Relaxed structures: I4/m Nb5Te4(110) on Pm-3m MgAu(100)

4 cells of Nb5Te4(110) on 10 of MgAu(100), with [001] along [012]; the film is strained by −0.5% and −1.3% in the plane and +0.9% along its normal. The learned potential PET-MAD placed the film on the substrate, for up to three pairs of terminations. DFT then relaxed up to 6 Å on each side of the interface, with the rest of the substrate held and the rest of the film rigid, and the same atoms of each slab alone.

The interface (40 Au, 40 Mg, 40 Nb and 32 Te atoms), relaxed in r2SCAN+rVV10:
152
Lattice="3.2533 6.5066 0 -13.0132 6.5066 0 0 0 40.32" pbc="T T F"
Au -1.629 1.624 7.198
Au -8.136 4.878 7.198
Au -4.883 4.878 7.198
Au -1.629 4.878 7.198
Au 1.624 4.878 7.198
Au -11.389 8.131 7.198
Au -8.136 8.131 7.198
Au -4.883 8.131 7.198
Au -1.63 8.131 7.198
Au -8.136 11.384 7.198
Mg -3.256 3.252 8.661
Mg -0.003 3.252 8.661
Mg -9.763 6.505 8.661
Mg -6.509 6.505 8.661
Mg -3.256 6.505 8.661
Mg -0.003 6.505 8.661
Mg 3.251 6.505 8.661
Mg -9.763 9.758 8.661
Mg -6.509 9.758 8.661
Mg -3.256 9.758 8.661
Au -1.627 1.628 10.369
Au -8.133 4.881 10.369
Au -4.88 4.881 10.369
Au -1.627 4.881 10.369
Au 1.627 4.881 10.369
Au -11.387 8.135 10.369
Au -8.133 8.135 10.369
Au -4.88 8.135 10.369
Au -1.627 8.135 10.369
Au -8.133 11.388 10.369
Mg 0 0 11.976
Mg -6.507 3.253 11.976
Mg -3.253 3.253 11.976
Mg 0 3.253 11.976
Mg -9.76 6.507 11.976
Mg -6.507 6.507 11.976
Mg -3.253 6.507 11.976
Mg 0 6.507 11.976
Mg -9.76 9.76 11.976
Mg -6.507 9.76 11.976
Au -1.626 1.625 13.633
Au -8.15 4.898 13.602
Au -4.873 4.894 13.609
Au -1.628 4.891 13.605
Au 1.639 4.879 13.621
Au -11.392 8.13 13.602
Au -8.152 8.113 13.609
Au -1.629 8.132 13.569
Au -4.868 8.165 13.627
Au -8.15 11.367 13.595
Mg -6.484 3.296 15.196
Mg -3.285 3.254 15.199
Mg 0.01 3.259 15.199
Mg -9.832 6.479 15.232
Mg -6.462 6.545 15.21
Mg -3.253 6.542 15.215
Mg -0.009 6.501 15.222
Mg -9.771 9.743 15.24
Mg -6.542 9.749 15.235
Mg -9.745 12.998 15.235
Au -8.13 4.91 16.708
Au -1.641 1.626 16.814
Au -1.693 4.858 16.803
Au -8.175 8.097 16.827
Au -1.691 8.206 16.846
Au 1.667 4.859 16.886
Au -4.825 4.952 16.912
Au -11.401 8.101 16.919
Au -4.781 8.184 16.944
Au -8.244 11.35 17.01
Mg 0.015 3.269 18.258
Mg -6.517 6.569 18.338
Mg -0.156 6.556 18.295
Mg -6.495 9.794 18.345
Mg -3.233 3.27 18.441
Mg -6.436 3.358 18.417
Mg -9.805 6.432 18.455
Mg -3.211 6.524 18.549
Mg 3.177 6.504 18.458
Mg -9.709 9.599 18.56
Te -7.81 4.909 20.544
Te 1.181 6.46 20.73
Te -0.8 3.378 20.921
Te -6.436 8.252 20.858
Nb -7.239 10.98 21.222
Nb -1.589 6.1 21.326
Nb -9.072 7.319 21.3
Nb -3.448 2.338 21.356
Te -4.289 5.109 21.601
Te -2.894 8.495 21.636
Te -9.96 10.047 21.608
Te -11.752 6.869 21.755
Nb 0.829 4.786 22.943
Nb -6.691 6.148 22.877
Nb -5.031 9.77 22.876
Nb -1.038 1.324 22.959
Nb -2.15 4.072 23.438
Nb -7.848 8.96 23.397
Nb -9.468 5.718 23.498
Nb -0.5 7.292 23.537
Nb -3.3 6.661 23.849
Nb -4.965 3.449 23.862
Nb -10.613 8.385 23.89
Nb -9.082 11.556 23.888
Te -5.616 7.844 24.917
Te 0.083 2.965 24.999
Te -7.203 4.569 25.124
Te 1.756 6.184 25.183
Nb -2.549 2.24 25.714
Nb -0.922 5.494 25.714
Nb -8.242 7.12 25.714
Nb -6.615 10.373 25.714
Te -3.656 4.835 25.981
Te -10.975 6.461 25.981
Te -2.029 8.088 25.981
Te -9.349 9.714 25.981
Te -1.463 1.731 28.221
Te 0.163 4.985 28.221
Te -7.157 6.611 28.221
Te -5.53 9.864 28.221
Nb -2.568 4.332 28.485
Nb -9.888 5.958 28.485
Nb -0.942 7.585 28.485
Nb -8.262 9.212 28.485
Te -5.244 3.628 29.038
Te -3.617 6.881 29.038
Te -10.937 8.508 29.038
Te -9.311 11.761 29.038
Nb -0.147 3.113 30.33
Nb -7.467 4.74 30.33
Nb 1.48 6.366 30.33
Nb -5.84 7.993 30.33
Nb -3.024 2.526 30.667
Nb -1.398 5.779 30.667
Nb -8.718 7.406 30.667
Nb -7.091 10.659 30.667
Nb -4.246 5.164 31.205
Nb -11.566 6.79 31.205
Nb -2.62 8.417 31.205
Nb -9.94 10.044 31.205
Te -0.733 1.371 32.56
Nb -1.808 3.945 32.633
Te 0.893 4.625 32.56
Nb -9.128 5.572 32.633
Te -6.426 6.251 32.56
Nb -0.182 7.198 32.633
Nb -7.502 8.825 32.633
Te -4.8 9.505 32.56
Te -4.448 3.229 33.345
Te -2.821 6.483 33.345
Te -10.142 8.109 33.345
Te -8.515 11.363 33.345

The strained slab of I4/m Nb5Te4(110) alone (40 Nb and 32 Te atoms), relaxed in r2SCAN+rVV10:
72
Lattice="3.2533 6.5066 0 -13.0132 6.5066 0 0 0 25.92" pbc="T T F"
Te -7.909 4.958 6.412
Te 1.02 6.551 6.412
Te -0.785 3.417 6.777
Te -6.486 8.282 6.774
Nb -3.348 2.398 7.457
Nb -1.549 6.053 7.473
Nb -9.053 7.312 7.473
Nb -7.208 10.944 7.456
Te -4.335 5.165 7.654
Te -10.012 10.075 7.654
Te -11.795 6.88 7.813
Te -2.849 8.507 7.812
Nb -1.242 1.34 8.827
Nb 0.666 4.975 8.82
Nb -6.864 6.188 8.82
Nb -5.1 9.891 8.827
Nb -2.207 4.1 9.452
Nb -7.884 9.011 9.451
Nb -9.574 5.763 9.625
Nb -0.624 7.396 9.625
Nb -4.992 3.575 9.936
Nb -3.37 6.632 9.938
Nb -10.606 8.423 9.937
Nb -9.138 11.554 9.936
Te 0.008 3.015 10.909
Te -5.689 7.888 10.91
Te -7.284 4.631 11.142
Te 1.657 6.246 11.143
Nb -2.606 2.281 11.785
Nb -0.98 5.534 11.785
Nb -8.3 7.161 11.785
Nb -6.673 10.414 11.785
Te -3.713 4.875 12.052
Te -11.033 6.502 12.052
Te -2.087 8.129 12.052
Te -9.407 9.755 12.052
Te -1.521 1.772 14.292
Te 0.106 5.026 14.292
Te -7.215 6.652 14.292
Te -5.588 9.905 14.292
Nb -2.626 4.373 14.556
Nb -9.946 5.999 14.556
Nb -1 7.626 14.556
Nb -8.319 9.252 14.556
Te -5.302 3.669 15.109
Te -3.675 6.922 15.109
Te -10.995 8.549 15.109
Te -9.368 11.802 15.109
Nb -0.205 3.154 16.401
Nb -7.525 4.781 16.401
Nb 1.422 6.407 16.401
Nb -5.898 8.034 16.401
Nb -3.082 2.567 16.738
Nb -1.456 5.82 16.738
Nb -8.776 7.447 16.738
Nb -7.149 10.7 16.738
Nb -4.304 5.205 17.276
Nb -11.624 6.831 17.276
Nb -2.677 8.458 17.276
Nb -9.997 10.085 17.276
Te -0.791 1.412 18.631
Te 0.836 4.665 18.631
Te -6.484 6.292 18.631
Te -4.858 9.545 18.631
Nb -1.866 3.986 18.704
Nb -9.186 5.612 18.704
Nb -0.24 7.239 18.704
Nb -7.56 8.866 18.704
Te -4.506 3.27 19.416
Te -2.879 6.524 19.416
Te -10.199 8.15 19.416
Te -8.573 11.404 19.416

The interface (40 Au, 40 Mg, 40 Nb and 32 Te atoms), relaxed in r2SCAN+rVV10:
152
Lattice="3.2533 6.5066 0 -13.0132 6.5066 0 0 0 40.32" pbc="T T F"
Mg -0.003 0.001 7.226
Mg -6.51 3.254 7.226
Mg -3.257 3.254 7.226
Mg -0.003 3.254 7.226
Mg -9.763 6.508 7.226
Mg -6.51 6.508 7.226
Mg -3.257 6.508 7.226
Mg -0.003 6.508 7.226
Mg -9.763 9.761 7.226
Mg -6.51 9.761 7.226
Au -1.628 1.627 8.701
Au -8.134 4.881 8.701
Au -4.881 4.881 8.701
Au -1.628 4.881 8.701
Au 1.626 4.881 8.701
Au -11.388 8.134 8.701
Au -8.134 8.134 8.701
Au -4.881 8.134 8.701
Au -1.628 8.134 8.701
Au -8.134 11.387 8.701
Mg -0.001 0.002 10.396
Mg -6.507 3.255 10.396
Mg -3.254 3.255 10.396
Mg -0.001 3.255 10.396
Mg -9.761 6.508 10.396
Mg -6.507 6.508 10.396
Mg -3.254 6.508 10.396
Mg -0.001 6.508 10.396
Mg -9.761 9.761 10.396
Mg -6.507 9.761 10.396
Au -1.627 1.627 11.998
Au -8.133 4.88 11.998
Au -4.88 4.88 11.998
Au -1.627 4.88 11.998
Au 1.627 4.88 11.998
Au -11.387 8.133 11.998
Au -8.133 8.133 11.998
Au -4.88 8.133 11.998
Au -1.627 8.133 11.998
Au -8.133 11.387 11.998
Mg 0.01 3.245 13.637
Mg -3.249 3.255 13.608
Mg -9.758 6.502 13.618
Mg -6.49 6.514 13.635
Mg -3.269 6.529 13.638
Mg 0.009 6.499 13.614
Mg 3.243 6.505 13.625
Mg -9.784 9.752 13.637
Mg -6.488 9.755 13.624
Mg -3.263 9.755 13.627
Au -1.631 1.603 15.238
Au -8.089 4.871 15.234
Au -1.644 4.905 15.193
Au -8.128 8.134 15.216
Au -1.633 8.175 15.218
Au -8.166 11.38 15.199
Au -4.868 4.883 15.252
Au 1.618 4.855 15.31
Au -11.38 8.109 15.28
Au -4.885 8.119 15.328
Mg -3.161 3.282 16.844
Mg -9.667 6.437 16.827
Mg -0.107 6.526 16.835
Mg -6.59 9.781 16.84
Mg -0.064 3.193 16.893
Mg -6.506 3.292 16.935
Mg -9.783 12.943 16.905
Mg -6.495 6.469 16.958
Mg -3.184 6.604 16.973
Mg -9.704 9.76 16.971
Au -11.27 7.992 18.223
Au -4.677 4.873 18.308
Au 1.329 4.901 18.323
Au -1.687 1.528 18.394
Au -1.494 8.239 18.429
Au -5.041 8.405 18.389
Au -8.036 11.365 18.428
Au -8.213 4.894 18.546
Au -1.564 4.883 18.594
Au -8.101 7.878 18.576
Te -5.92 3.654 20.614
Te -9.928 11.75 20.566
Te -4.454 6.931 20.737
Te -11.807 8.629 20.808
Nb -7.171 6.136 21.009
Nb -5.375 9.66 21.045
Nb -1.461 1.166 21.15
Nb 0.319 4.793 21.065
Te -2.376 3.869 21.476
Te -0.898 7.213 21.532
Te -8.077 8.811 21.469
Te -9.818 5.594 21.608
Nb -4.672 4.944 22.782
Nb -12.103 6.594 22.796
Nb -3.077 8.385 22.779
Nb -10.278 10.028 22.766
Nb -5.902 7.68 23.233
Nb -0.216 2.831 23.28
Nb -7.51 4.447 23.279
Nb 1.425 6.032 23.323
Nb -3.041 2.204 23.724
Nb -1.421 5.411 23.704
Nb -8.672 7.118 23.712
Nb -7.13 10.289 23.723
Te -10.981 8.205 24.838
Te -3.668 6.572 24.867
Te -5.274 3.305 24.962
Te -9.324 11.43 24.992
Nb -0.607 0.972 25.538
Nb 1.02 4.225 25.538
Nb -6.3 5.852 25.538
Nb -4.674 9.105 25.538
Te -1.714 3.566 25.805
Te -9.034 5.193 25.805
Te -0.087 6.82 25.805
Te -7.407 8.446 25.805
Te -5.215 5.343 28.045
Te -12.535 6.97 28.045
Te -3.589 8.596 28.045
Te -10.908 10.223 28.045
Nb -0.627 3.063 28.309
Nb -7.947 4.69 28.309
Nb 1 6.317 28.309
Nb -6.32 7.943 28.309
Te -3.302 2.359 28.863
Te -1.676 5.613 28.863
Te -8.996 7.239 28.863
Te -7.369 10.493 28.863
Nb -5.525 3.471 30.154
Nb -3.899 6.725 30.154
Nb -11.219 8.351 30.154
Nb -9.592 11.605 30.154
Nb -1.083 1.258 30.491
Nb 0.544 4.511 30.491
Nb -6.776 6.137 30.491
Nb -5.149 9.391 30.491
Nb -2.305 3.896 31.029
Nb -9.625 5.522 31.029
Nb -0.678 7.149 31.029
Nb -7.998 8.775 31.029
Te -4.485 4.983 32.385
Te -11.805 6.61 32.385
Te -2.858 8.236 32.385
Te -10.178 9.863 32.385
Nb 0.133 2.676 32.458
Nb -7.187 4.303 32.458
Nb 1.76 5.93 32.458
Nb -5.56 7.557 32.458
Te -2.507 1.961 33.17
Te -0.88 5.215 33.17
Te -8.2 6.841 33.17
Te -6.573 10.094 33.17
